Relaxed structures from a DFT study of interstitial H near the interface of GeO2 on Ge(001)

They can include metastable forms and reference structures, such as a clean host or a free molecule. Learned potentials proposed many of the starting structures, and made any amorphous part.

A periodic cell (Ge124H7O63, charge -1), relaxed in r2SCAN:
194
Lattice="11.3532 0 0 0 11.3532 0 0.4811 -0.3806 28.5721" pbc="T T T"
H 4.323 9.267 0.024
O 5.027 4.762 0.064
O 5.734 0.581 0.533
O 8.548 8.235 0.739
O 3.135 2.832 0.765
H 11.11 5.424 0.974
Ge 7.156 1.374 1.28
Ge 1.994 7.456 1.284
Ge 9.717 9.498 1.251
Ge 1.947 1.657 1.395
Ge 4.255 4.021 1.477
Ge 10.158 4.362 1.519
Ge 3.844 9.175 1.454
Ge 7.437 7.12 1.635
Ge 0.162 8.436 2.619
Ge 8.575 11.207 2.606
Ge 0.173 2.757 2.726
Ge 2.932 5.642 2.709
Ge 3.04 11.194 2.66
Ge 5.887 2.797 2.808
Ge 5.722 8.368 2.821
Ge 8.731 5.614 3.005
Ge 10.06 1.272 4.048
Ge 4.475 1.26 4.13
Ge 1.512 9.905 4.107
Ge 7.179 9.87 4.138
Ge 1.55 4.207 4.161
Ge 4.394 6.915 4.235
Ge 10.21 7.07 4.233
Ge 7.25 4.179 4.282
Ge 3.022 2.739 5.504
Ge 2.964 8.443 5.522
Ge 8.679 8.478 5.539
Ge 8.712 2.707 5.559
Ge 0.209 5.609 5.646
Ge 0.112 11.278 5.554
Ge 5.853 11.269 5.626
Ge 5.816 5.562 5.678
Ge 1.575 1.349 6.936
Ge 7.297 1.325 7.014
Ge 4.406 4.117 7.03
Ge 10.112 4.156 6.987
Ge 1.629 7.033 7.023
Ge 7.282 7.041 6.976
Ge 4.404 9.831 6.978
Ge 10.08 9.864 7.008
Ge 2.991 -0.075 8.363
Ge 8.693 -0.078 8.449
Ge 5.868 2.73 8.42
Ge 0.2 2.762 8.4
Ge 3.027 5.592 8.434
Ge 8.694 5.603 8.375
Ge 0.178 8.436 8.401
Ge 5.857 8.437 8.402
Ge 4.418 1.317 9.803
Ge 10.149 1.341 9.832
Ge 1.604 4.177 9.846
Ge 7.288 4.192 9.798
Ge 4.473 7.003 9.839
Ge 10.125 7.001 9.807
Ge 1.609 9.856 9.81
Ge 7.264 9.85 9.85
Ge 0.216 -0.086 11.243
Ge 5.795 -0.102 11.237
Ge 3.049 2.756 11.245
Ge 8.741 2.81 11.201
Ge 11.537 5.6 11.246
Ge 8.724 8.424 11.228
Ge 3.054 8.453 11.226
Ge 5.884 5.571 11.251
Ge 7.244 1.403 12.516
Ge 1.636 7.024 12.621
Ge 7.312 6.996 12.633
Ge 1.665 1.306 12.662
Ge 4.456 4.177 12.7
Ge 10.147 4.183 12.698
Ge 4.425 9.848 12.735
Ge 10.162 9.838 12.655
Ge 8.65 -0.005 13.87
Ge 0.263 2.723 14.051
Ge 5.918 2.743 14.08
Ge 8.713 5.619 14.095
Ge 3.06 5.657 14.083
Ge 5.864 8.351 14.054
Ge 0.308 8.455 14.092
Ge 2.96 -0.129 14.204
Ge 10.123 1.263 15.342
Ge 7.336 9.867 15.278
Ge 4.556 1.249 15.51
Ge 1.664 4.172 15.477
Ge 7.31 4.185 15.532
Ge 10.217 7.005 15.459
Ge 4.308 7.181 15.591
Ge 1.718 9.685 15.777
Ge 9.22 8.966 16.52
Ge 11.002 10.761 16.646
Ge 9.016 2.914 16.767
Ge 3.417 3.016 16.805
Ge 11.371 5.344 16.842
Ge 5.642 5.512 16.763
Ge 5.886 11.005 16.849
O 10.162 4.131 17.329
O 4.505 4.281 17.44
Ge 2.508 7.811 17.539
H 6.69 0.417 17.907
O 6.426 6.36 18.138
O 8.446 8.695 18.107
Ge 4.429 9.387 18.077
H 0.574 5.834 18.169
O 10.844 0.21 18.261
O 2.849 2.197 18.333
O 8.525 2.204 18.336
H 3.407 0.416 18.662
O 3.813 11.04 19.186
O 2.159 7.351 19.376
O 5.423 8.738 19.437
O 6.656 3.845 19.501
Ge 6.279 7.225 19.649
O 10.629 7.534 19.657
Ge 9.12 8.431 19.689
Ge 8.22 3.077 19.801
O 0.978 9.822 19.797
Ge 2.563 2.878 19.934
Ge 10.935 10.873 19.851
O 0.946 3.497 20.031
Ge 0.869 8.115 20.209
O 3.723 4.13 20.266
O 9.51 4.17 20.269
O 9.509 9.996 20.401
O 7.82 7.554 20.451
Ge 5.41 4.403 20.614
O 5.532 6.126 20.824
Ge 3.913 0.213 20.911
O 11.263 0.844 20.916
O 2.744 1.491 21.007
O 8.007 1.965 21.145
Ge 11.013 3.953 21.138
O 5.541 0.741 21.202
O 11.496 5.496 21.744
O 3.517 10.133 21.783
Ge 6.508 1.948 22.041
O 0.955 8.089 21.962
O 5.774 3.538 22.106
O 10.786 2.924 22.535
Ge 11.112 1.206 22.608
O 5.608 8.294 22.574
Ge 11.675 6.771 22.9
Ge 4.377 9.43 23.135
O 9.87 0.205 23.268
O 3.322 2.778 23.518
O 10.135 7.327 23.536
O 1.164 0.971 23.638
O 6.868 1.536 23.682
O 7.5 6.213 23.825
Ge 5.973 7.08 23.814
H 3.814 3.531 23.867
O 4.496 6.103 24.008
O 4.979 10.809 24.023
O 1.51 6.322 24.116
O 3.164 8.639 24.104
Ge 2.036 2.192 24.537
Ge 6.489 0.097 24.585
Ge 3.063 6.972 24.626
O 7.853 10.354 24.595
Ge 9.052 6.557 24.67
Ge 9.448 -0.275 24.901
O 0.993 3.536 24.907
O 9.961 5.129 25.118
O 5.936 8.205 25.174
O 10.457 9.753 25.426
H 9.416 0.877 25.882
O 2.774 1.443 25.932
Ge 11.22 4.273 25.998
O 8.635 7.574 26.041
O 6.315 0.674 26.229
O 3.042 6.807 26.365
Ge 6.997 7.999 26.537
O 1.638 10.149 26.455
O 10.389 2.96 26.818
Ge 11.44 9.434 26.822
O 11.705 7.715 26.912
Ge 2.597 0.119 27.04
O 0.825 5.11 27.205
O 6.303 6.603 27.308
O 4.138 10.736 27.427
Ge 1.659 6.654 27.462
O 6.868 9.473 27.461
Ge 5.873 10.942 27.516
O 8.138 4.397 27.608
Ge 9.327 3.228 28.206
O 10.687 9.949 28.321
Ge 6.934 5.401 28.431
O 1.737 0.661 28.461
O 8.524 1.675 28.47

A periodic cell (Ge124H7O63, net moment 1 μB), relaxed in r2SCAN:
194
Lattice="11.3532 0 0 0 11.3532 0 0.4811 -0.3806 28.5721" pbc="T T T"
O 5.01 4.827 0.107
H 4.358 9.272 0.065
O 5.794 0.578 0.576
O 3.157 2.836 0.819
O 8.57 8.234 0.791
H 11.139 5.439 1.021
Ge 7.213 1.374 1.313
Ge 2.033 7.441 1.291
Ge 9.755 9.478 1.309
Ge 1.965 1.658 1.433
Ge 4.279 4.033 1.512
Ge 10.18 4.369 1.536
Ge 3.863 9.173 1.489
Ge 7.447 7.116 1.663
Ge 8.602 11.196 2.65
Ge 2.945 5.641 2.749
Ge 0.192 8.405 2.652
Ge 3.05 11.188 2.7
Ge 0.18 2.759 2.756
Ge 5.915 2.796 2.828
Ge 5.732 8.362 2.863
Ge 8.74 5.605 3.031
Ge 10.067 1.273 4.087
Ge 1.518 9.891 4.144
Ge 4.484 1.268 4.154
Ge 1.55 4.208 4.194
Ge 7.185 9.871 4.173
Ge 7.254 4.179 4.317
Ge 4.393 6.916 4.281
Ge 10.214 7.06 4.267
Ge 3.019 2.738 5.534
Ge 8.704 2.701 5.599
Ge 2.955 8.435 5.577
Ge 8.675 8.472 5.572
Ge 0.11 11.268 5.589
Ge 0.199 5.598 5.684
Ge 5.81 5.557 5.716
Ge 5.85 11.273 5.657
Ge 1.564 1.349 6.967
Ge 10.095 4.153 7.026
Ge 7.267 7.042 7.013
Ge 4.395 9.84 7.008
Ge 10.063 9.863 7.047
Ge 7.281 1.328 7.06
Ge 4.391 4.116 7.07
Ge 1.6 7.021 7.075
Ge 2.975 -0.075 8.391
Ge 0.172 2.751 8.435
Ge 8.665 5.595 8.41
Ge 5.834 8.444 8.433
Ge 8.673 -0.081 8.495
Ge 5.846 2.733 8.468
Ge 3.004 5.582 8.483
Ge 11.492 8.428 8.451
Ge 4.391 1.313 9.844
Ge 7.256 4.203 9.848
Ge 1.584 9.859 9.828
Ge 10.115 1.347 9.882
Ge 1.565 4.159 9.888
Ge 4.441 7.022 9.87
Ge 10.064 6.996 9.861
Ge 7.229 9.853 9.895
Ge 0.194 -0.097 11.266
Ge 5.771 -0.092 11.291
Ge 3.013 2.739 11.287
Ge 8.688 2.807 11.257
Ge 5.845 5.605 11.286
Ge 11.483 5.586 11.281
Ge 8.652 8.415 11.292
Ge 3.01 8.463 11.258
Ge 7.191 1.413 12.597
Ge 1.576 7.035 12.634
Ge 1.623 1.283 12.709
Ge 4.412 4.199 12.693
Ge 10.089 4.185 12.745
Ge 7.222 7.018 12.742
Ge 10.124 9.836 12.661
Ge 4.372 9.856 12.775
Ge 8.624 -0.039 13.889
Ge 11.567 2.706 14.071
Ge 5.815 2.788 14.114
Ge 2.954 5.619 14.064
Ge 11.566 8.415 14.114
Ge 8.661 5.634 14.16
Ge 5.752 8.4 14.185
Ge 2.969 -0.105 14.273
Ge 10.072 1.268 15.357
Ge 7.289 9.891 15.357
Ge 1.593 4.165 15.48
Ge 4.447 1.358 15.607
Ge 7.253 4.191 15.563
Ge 4.255 7.002 15.621
Ge 10.155 7.007 15.556
Ge 1.526 9.796 15.728
H 7.36 1.383 16.214
Ge 9.14 8.968 16.604
Ge 6.348 0.319 16.697
Ge 10.867 10.79 16.739
Ge 8.956 2.905 16.767
Ge 3.284 3.088 16.911
Ge 11.329 5.312 16.882
Ge 5.636 5.459 16.903
O 10.081 4.144 17.325
Ge 2.897 8.354 17.265
O 4.478 4.257 17.537
H 6.469 0.343 18.214
H 0.593 5.677 18.211
O 6.38 6.397 18.225
O 8.392 8.802 18.217
O 8.528 2.142 18.318
O 10.811 0.165 18.37
O 2.49 2.473 18.372
Ge 4.82 9.558 18.374
O 2.09 7.416 18.618
O 4.086 10.978 19.155
O 10.686 7.487 19.372
O 6.777 3.837 19.564
Ge 9.199 8.377 19.704
O 1.107 9.739 19.711
Ge 8.303 2.979 19.818
Ge 6.373 7.132 19.819
Ge 0.963 8.001 19.841
O 5.445 8.613 19.752
Ge 11.069 10.787 19.926
Ge 2.632 2.895 20.062
O 9.675 3.981 20.194
O 3.887 4.082 20.3
O 1.172 3.702 20.543
O 7.98 7.422 20.492
O 9.71 9.839 20.535
Ge 5.546 4.309 20.736
Ge 4.048 0.135 20.821
O 11.474 0.734 20.98
O 2.91 1.441 20.982
O 5.696 6.027 21.007
O 8.109 1.845 21.134
O 5.671 0.61 21.269
Ge 10.987 3.866 21.339
O 1.263 7.588 21.512
O 3.556 10.147 21.814
Ge 6.638 1.811 22.081
O 10.918 5.412 22.097
O 5.915 3.407 22.189
O 10.681 2.736 22.63
O 5.726 8.347 22.583
Ge 11.203 1.074 22.671
Ge 0.442 6.716 22.805
Ge 4.449 9.443 23.131
O 10.013 -0.03 23.252
O 3.375 2.775 23.548
O 10.457 7.546 23.625
O 1.253 0.932 23.706
O 7.055 1.418 23.711
O 7.725 6.381 23.748
Ge 6.136 7.135 23.806
H 3.918 3.476 23.928
O 1.715 6.232 23.911
O 4.687 6.109 23.998
O 3.241 8.599 24.069
O 5.042 10.785 24.089
Ge 6.574 0.025 24.637
Ge 2.099 2.19 24.58
Ge 9.262 6.712 24.633
Ge 3.2 6.923 24.561
O 7.936 10.276 24.67
Ge 9.525 -0.32 24.913
O 1.019 3.521 24.896
O 10.081 5.241 25.121
O 6.043 8.222 25.192
O 10.531 9.762 25.537
H 9.492 0.925 25.774
O 2.83 1.471 25.995
Ge 11.271 4.294 25.991
O 8.76 7.626 26.055
O 6.403 0.644 26.266
O 3.098 6.736 26.299
Ge 7.113 8.013 26.545
O 1.732 10.135 26.515
O 10.399 3 26.802
O 11.794 7.702 26.94
Ge 11.536 9.424 26.897
Ge 2.664 0.131 27.085
O 0.9 5.084 27.217
O 6.403 6.606 27.291
Ge 1.748 6.623 27.439
O 6.923 9.452 27.523
O 4.203 10.761 27.493
Ge 5.943 10.929 27.559
O 8.128 4.355 27.652
Ge 9.365 3.229 28.214
Ge 6.956 5.409 28.446
O 10.791 9.921 28.407
O 1.775 0.665 28.495
O 8.608 1.657 28.515

A periodic cell (Ge124H7O63, charge +1), relaxed in r2SCAN:
194
Lattice="11.3532 0 0 0 11.3532 0 0.4811 -0.3806 28.5721" pbc="T T T"
O 5.012 4.819 0.092
H 4.376 9.259 0.069
O 5.789 0.552 0.59
O 3.165 2.815 0.81
O 8.569 8.214 0.775
H 11.146 5.415 1.021
Ge 7.212 1.361 1.314
Ge 2.034 7.436 1.289
Ge 9.754 9.463 1.283
Ge 1.977 1.64 1.443
Ge 4.283 4.02 1.498
Ge 10.185 4.346 1.535
Ge 3.873 9.16 1.491
Ge 7.449 7.1 1.657
Ge 0.19 8.397 2.644
Ge 8.607 11.178 2.64
Ge 2.946 5.623 2.74
Ge 3.061 11.171 2.708
Ge 0.185 2.737 2.757
Ge 5.915 2.784 2.826
Ge 5.738 8.342 2.866
Ge 8.742 5.585 3.025
Ge 10.073 1.249 4.086
Ge 1.523 9.87 4.144
Ge 4.495 1.249 4.158
Ge 1.557 4.188 4.193
Ge 7.194 9.851 4.17
Ge 7.26 4.159 4.316
Ge 4.396 6.893 4.278
Ge 10.218 7.04 4.26
Ge 3.026 2.715 5.534
Ge 8.709 2.678 5.598
Ge 2.959 8.411 5.578
Ge 8.681 8.448 5.569
Ge 0.115 11.245 5.589
Ge 5.814 5.533 5.713
Ge 0.203 5.577 5.68
Ge 5.859 11.247 5.658
Ge 1.572 1.321 6.967
Ge 10.104 4.129 7.027
Ge 7.273 7.017 7.01
Ge 4.401 9.812 7.013
Ge 10.07 9.836 7.046
Ge 7.289 1.3 7.061
Ge 4.398 4.091 7.07
Ge 1.606 6.995 7.075
Ge 2.977 -0.106 8.398
Ge 0.185 2.724 8.435
Ge 8.67 5.572 8.41
Ge 5.84 8.41 8.439
Ge 8.681 -0.109 8.494
Ge 5.85 2.702 8.468
Ge 3.01 5.554 8.483
Ge 0.145 8.401 8.453
Ge 4.389 1.289 9.847
Ge 7.266 4.169 9.845
Ge 1.589 9.821 9.84
Ge 10.133 1.313 9.878
Ge 1.575 4.133 9.895
Ge 4.45 6.979 9.878
Ge 10.07 6.97 9.864
Ge 7.238 9.823 9.893
Ge 8.717 2.783 11.244
Ge 0.196 -0.133 11.279
Ge 5.771 -0.123 11.28
Ge 3.013 2.71 11.304
Ge 5.847 5.546 11.296
Ge 11.488 5.558 11.286
Ge 3.015 8.415 11.266
Ge 8.658 8.387 11.298
Ge 7.212 1.386 12.558
Ge 1.618 1.255 12.724
Ge 4.417 4.149 12.735
Ge 1.582 6.987 12.654
Ge 7.232 6.965 12.728
Ge 10.126 9.803 12.682
Ge 10.105 4.154 12.756
Ge 4.38 9.82 12.763
Ge 8.619 -0.043 13.884
Ge 5.884 2.74 14.119
Ge 11.566 2.675 14.107
Ge 2.949 5.568 14.111
Ge 11.577 8.38 14.131
Ge 8.675 5.602 14.164
Ge 5.773 8.361 14.151
Ge 2.989 -0.132 14.262
Ge 7.323 9.838 15.315
Ge 10.041 1.243 15.376
Ge 4.55 1.265 15.586
Ge 1.616 4.089 15.557
Ge 7.26 4.177 15.583
Ge 4.261 7.005 15.618
Ge 10.177 6.957 15.569
Ge 1.531 9.792 15.732
Ge 9.166 8.929 16.595
Ge 10.86 10.774 16.742
Ge 8.939 2.883 16.799
Ge 6.055 -0.194 16.878
Ge 3.396 2.99 16.911
Ge 11.338 5.269 16.922
Ge 5.625 5.463 16.899
Ge 2.904 8.377 17.271
O 10.105 4.075 17.354
O 4.479 4.253 17.56
H 6.913 0.623 17.843
O 6.327 6.505 18.174
O 8.397 8.809 18.204
H 0.559 5.673 18.259
Ge 4.728 9.673 18.29
O 10.761 0.196 18.357
O 8.43 2.175 18.354
O 2.893 2.171 18.457
O 2.11 7.457 18.636
H 3.524 0.514 18.791
O 3.915 -0.234 19.316
O 10.687 7.516 19.394
O 6.707 3.938 19.566
O 5.5 8.816 19.634
O 1.083 9.792 19.633
Ge 9.189 8.399 19.705
Ge 8.228 3.067 19.831
Ge 6.33 7.259 19.755
Ge 0.965 8.057 19.84
Ge 11.034 10.817 19.913
Ge 2.63 2.906 20.05
O 1.041 3.582 20.135
O 9.594 4.08 20.188
O 3.792 4.158 20.357
O 7.926 7.48 20.475
O 9.69 9.864 20.537
Ge 5.474 4.44 20.723
O 5.558 6.173 20.905
O 11.475 0.738 20.977
Ge 3.986 0.276 21.084
O 2.802 1.532 21.13
O 8.052 1.98 21.191
Ge 11.017 3.904 21.184
O 5.613 0.815 21.283
O 1.281 7.763 21.534
O 11.163 5.48 21.843
O 3.588 10.159 21.868
Ge 6.595 1.993 22.152
O 5.876 3.591 22.204
O 10.822 2.836 22.54
O 5.739 8.367 22.581
Ge 11.242 1.146 22.66
Ge 0.5 6.761 22.76
Ge 4.492 9.448 23.203
O 9.992 0.135 23.275
O 3.431 2.78 23.608
O 10.456 7.5 23.555
O 1.29 0.962 23.691
O 7.742 6.377 23.721
O 6.969 1.575 23.778
Ge 6.164 7.144 23.801
O 1.756 6.256 23.868
H 3.963 3.483 24.003
O 4.712 6.125 23.987
O 3.28 8.618 24.133
O 5.072 10.857 24.054
Ge 2.125 2.2 24.612
Ge 9.281 6.698 24.611
Ge 3.226 6.922 24.575
O 7.944 10.38 24.63
Ge 6.581 0.118 24.661
Ge 9.544 -0.258 24.929
O 1.038 3.526 24.909
O 10.103 5.221 25.067
O 6.085 8.247 25.174
O 10.539 9.778 25.476
H 9.522 0.937 25.857
O 2.839 1.467 26.023
Ge 11.27 4.29 25.994
O 8.787 7.633 26.02
O 6.399 0.674 26.304
O 3.109 6.687 26.299
Ge 7.143 8.013 26.54
O 1.722 10.146 26.482
O 10.392 2.994 26.792
O 0.462 7.699 26.855
Ge 11.531 9.417 26.85
Ge 2.672 0.108 27.093
O 0.877 5.091 27.224
O 6.429 6.598 27.26
Ge 1.743 6.623 27.433
O 6.96 9.46 27.503
O 4.214 10.714 27.454
O 8.139 4.352 27.643
Ge 5.948 10.916 27.569
Ge 9.363 3.216 28.213
Ge 6.959 5.4 28.434
O 10.776 9.887 28.362
O 1.791 0.616 28.514
O 8.596 1.647 28.507

A periodic cell (Ge124H7O63, charge -1), relaxed in r2SCAN:
194
Lattice="11.3532 0 0 0 11.3532 0 0.4811 -0.3806 28.5721" pbc="T T T"
O 5.006 4.844 0.12
H 4.365 9.285 0.057
O 5.807 0.567 0.614
O 3.166 2.829 0.831
O 8.581 8.233 0.801
H 11.164 5.426 1.011
Ge 2.039 7.436 1.249
Ge 7.23 1.373 1.316
Ge 9.763 9.483 1.31
Ge 1.97 1.649 1.438
Ge 4.286 4.031 1.519
Ge 10.194 4.362 1.523
Ge 3.868 9.165 1.478
Ge 7.457 7.11 1.663
Ge 0.208 8.395 2.637
Ge 2.942 5.64 2.738
Ge 3.06 11.175 2.697
Ge 8.61 11.19 2.659
Ge 0.185 2.749 2.757
Ge 5.928 2.79 2.831
Ge 5.737 8.353 2.857
Ge 8.754 5.594 3.025
Ge 10.078 1.259 4.093
Ge 1.53 9.873 4.142
Ge 4.497 1.252 4.153
Ge 1.558 4.197 4.192
Ge 7.19 9.855 4.173
Ge 7.27 4.166 4.318
Ge 4.399 6.902 4.273
Ge 10.229 7.048 4.26
Ge 3.026 2.718 5.531
Ge 8.713 2.681 5.605
Ge 2.963 8.413 5.578
Ge 8.683 8.45 5.568
Ge 0.119 11.245 5.589
Ge 5.816 5.538 5.711
Ge 0.205 5.578 5.685
Ge 5.854 11.248 5.661
Ge 1.575 1.321 6.968
Ge 10.108 4.127 7.033
Ge 7.277 7.016 7.011
Ge 4.404 9.808 7.018
Ge 10.073 9.835 7.046
Ge 7.29 1.297 7.062
Ge 4.402 4.09 7.068
Ge 1.613 6.994 7.077
Ge 2.978 -0.109 8.398
Ge 0.184 2.716 8.443
Ge 8.671 5.565 8.412
Ge 5.843 8.402 8.445
Ge 5.849 2.695 8.468
Ge 3.013 5.548 8.487
Ge 0.147 8.395 8.452
Ge 8.681 11.237 8.499
Ge 7.267 4.158 9.844
Ge 1.59 9.817 9.837
Ge 4.394 1.275 9.85
Ge 10.129 1.302 9.889
Ge 1.581 4.12 9.897
Ge 4.455 6.969 9.889
Ge 10.075 6.96 9.863
Ge 7.241 9.812 9.9
Ge 0.197 -0.148 11.284
Ge 5.772 -0.139 11.29
Ge 3.016 2.69 11.306
Ge 8.699 2.766 11.255
Ge 5.852 5.525 11.303
Ge 11.492 5.544 11.284
Ge 3.019 8.417 11.266
Ge 8.662 8.37 11.301
Ge 7.195 1.37 12.585
Ge 1.587 6.983 12.64
Ge 1.627 1.23 12.729
Ge 4.424 4.117 12.738
Ge 10.102 4.135 12.749
Ge 7.238 6.947 12.733
Ge 10.126 9.785 12.688
Ge 4.381 9.811 12.782
Ge 8.616 -0.066 13.892
Ge 11.565 2.656 14.09
Ge 2.963 5.562 14.075
Ge 11.584 8.361 14.131
Ge 5.838 2.684 14.165
Ge 8.681 5.575 14.169
Ge 5.78 8.337 14.155
Ge 2.992 -0.14 14.295
Ge 7.305 9.834 15.327
Ge 10.06 1.209 15.374
Ge 1.64 4.075 15.493
Ge 7.261 4.13 15.568
Ge 10.19 6.929 15.572
Ge 4.272 6.965 15.607
Ge 4.522 1.225 15.7
Ge 1.563 9.736 15.739
Ge 9.164 8.908 16.569
Ge 10.886 10.727 16.726
Ge 8.942 2.842 16.79
Ge 11.368 5.221 16.894
Ge 5.642 5.416 16.887
Ge 6.011 11.06 16.945
Ge 3.326 3.001 16.962
O 10.103 4.057 17.299
Ge 2.963 8.337 17.269
O 4.491 4.224 17.537
H 6.917 0.565 17.826
H 0.597 5.567 18.241
O 6.387 6.403 18.161
O 8.403 8.795 18.176
O 10.737 0.124 18.339
O 8.453 2.141 18.34
O 2.454 2.513 18.409
Ge 4.674 9.645 18.429
O 2.078 7.367 18.542
O 10.664 7.42 19.3
O 3.794 10.874 19.267
O 6.75 3.919 19.558
O 5.531 8.666 19.643
O 1.055 9.685 19.571
Ge 9.194 8.334 19.665
Ge 8.235 3.013 19.837
Ge 6.361 7.139 19.759
Ge 0.941 7.955 19.754
H 4.898 1.609 19.863
Ge 11.052 10.744 19.891
Ge 2.587 2.953 20.113
O 9.616 4.014 20.184
O 3.812 4.194 20.314
O 1.105 3.829 20.45
O 7.975 7.377 20.439
O 9.717 9.773 20.521
Ge 4.177 0.481 20.75
Ge 5.488 4.337 20.728
O 11.453 0.693 20.936
O 5.651 6.074 20.96
O 2.75 1.546 21.103
O 8.051 1.873 21.141
Ge 10.952 3.906 21.307
O 1.218 7.573 21.436
O 5.693 0.44 21.808
O 3.56 10.457 21.813
O 10.862 5.416 22.147
Ge 6.636 1.838 22.183
O 5.88 3.432 22.172
Ge 11.223 1.067 22.623
O 10.698 2.728 22.564
O 5.721 8.561 22.579
Ge 0.404 6.756 22.767
Ge 4.432 9.707 23.082
O 10.019 -0.021 23.218
O 3.378 2.831 23.604
O 10.43 7.604 23.593
O 1.221 0.952 23.732
O 7.682 6.513 23.701
Ge 6.096 7.303 23.75
O 7.103 1.586 23.847
O 1.688 6.347 23.886
O 4.653 6.259 23.915
H 3.852 3.576 23.994
O 3.215 8.752 23.962
O 5.008 10.811 24.35
Ge 3.18 7.096 24.474
Ge 2.064 2.229 24.572
Ge 9.221 6.781 24.591
Ge 6.558 0.152 24.687
O 7.914 10.379 24.687
O 0.973 3.568 24.846
Ge 9.517 -0.249 24.883
O 10.026 5.304 25.115
O 6.001 8.268 25.219
O 10.504 9.829 25.549
H 9.543 1.014 25.717
Ge 11.242 4.355 25.946
O 2.753 1.532 26.026
O 8.738 7.672 26.04
O 3.072 6.882 26.225
O 6.447 0.723 26.353
Ge 7.091 8.045 26.538
O 1.731 10.148 26.538
O 10.399 3.052 26.785
Ge 11.511 9.475 26.898
O 11.748 7.75 26.975
Ge 2.651 0.163 27.083
O 0.907 5.138 27.155
O 6.404 6.631 27.306
Ge 1.745 6.683 27.368
O 6.899 9.467 27.546
O 4.193 10.833 27.548
Ge 5.941 10.96 27.575
O 8.114 4.352 27.658
Ge 9.369 3.239 28.201
Ge 6.954 5.422 28.442
O 10.774 9.959 28.421
O 1.759 0.675 28.508
O 8.636 1.659 28.526
